Relaxed structures: In0.8125Ga0.1875As/Al0.3125Ga0.6875P0.125Sb0.875 on InP(001)

Each layer is strained to the substrate's lattice, and an alloy is one quasirandom cell.

A superlattice of the two layers (Al9As24Ga20In19P3Sb21), relaxed in r2SCAN:
96
Lattice="8.3226 0 0 0 8.3226 0 0 0 36.9366" pbc="T T T"
Ga 4.197 4.321 0.697
In 4.195 8.172 0.682
In 8.296 4.2 0.84
In 8.271 8.267 0.886
As 2.219 4.215 2.171
As 6.111 4.295 2.286
As 2.138 8.299 2.29
As 6.16 8.192 2.421
In 2.167 2.132 3.763
In 6.165 2.121 3.787
In 2.116 6.214 3.845
Ga 6.186 6.198 3.86
As 8.22 6.228 5.247
As 0.01 2.09 5.252
As 4.158 2.181 5.45
As 4.244 6.146 5.385
In 8.303 0 6.84
In 8.308 4.158 6.84
Ga 4.176 4.176 6.87
In 4.173 8.31 6.878
As 2.174 4.172 8.304
As 6.147 4.159 8.328
As 2.079 0.003 8.425
As 6.238 0.01 8.451
In 2.122 6.207 9.949
In 2.125 2.128 9.964
In 6.2 2.127 9.97
In 6.199 6.205 9.956
As 8.315 2.105 11.487
As 0.001 6.223 11.456
As 4.173 2.185 11.624
As 4.158 6.152 11.599
In 8.301 8.308 13.021
Ga 4.175 4.181 13.077
In 8.303 4.182 13.062
In 4.172 8.319 13.085
As 2.169 4.157 14.499
As 2.054 0.02 14.596
As 6.149 4.253 14.576
As 6.257 8.234 14.662
In 2.075 2.121 16.139
In 6.244 2.106 16.102
In 2.095 6.219 16.095
Ga 6.216 6.221 16.078
As 8.212 6.213 17.549
As 4.262 6.24 17.583
As 4.177 2.092 17.686
As 8.303 2.119 17.73
Ga 4.208 4.191 18.996
Ga 4.188 8.305 18.973
Al 8.291 8.265 18.952
Ga 8.271 4.237 19.053
Sb 2.106 4.233 20.54
Sb 2.091 8.252 20.519
Sb 6.226 8.285 20.588
Sb 6.209 4.205 20.681
Al 2.083 2.077 22.021
Al 6.236 2.039 22.164
Al 2.239 6.25 22.232
Ga 6.086 6.294 22.29
Sb 0.048 2.034 23.684
Sb 4.11 2.056 23.683
Sb 0.019 6.275 23.685
P 4.128 6.281 23.707
Ga 4.146 4.302 25.067
Ga 0.001 4.158 25.179
Al 4.014 8.186 25.201
Ga 0.151 8.308 25.325
Sb 2.102 4.175 26.695
Sb 6.212 4.181 26.689
P 2.111 8.286 26.689
Sb 6.228 8.3 26.696
Ga 2.105 1.919 28.106
Ga 2.082 6.38 28.134
Ga 6.231 2.076 28.242
Ga 6.249 6.243 28.28
Sb 0.04 2.042 29.776
Sb 4.131 2.04 29.764
Sb 0.046 6.281 29.777
Sb 4.124 6.27 29.768
Ga 0.055 4.182 31.323
Ga 4.104 4.153 31.289
Al 0.011 8.299 31.446
Ga 4.16 8.319 31.367
Sb 6.218 4.179 32.837
Sb 2.103 4.171 32.951
Sb 2.139 8.286 33.006
Sb 6.193 8.279 32.981
Al 2.101 2.088 34.54
Al 6.226 2.114 34.457
Al 2.271 6.204 34.626
Ga 6.082 6.179 34.562
Sb 8.29 2.062 36.05
Sb 8.312 6.243 35.956
Sb 4.2 2.182 36.109
P 4.191 6.136 36.053
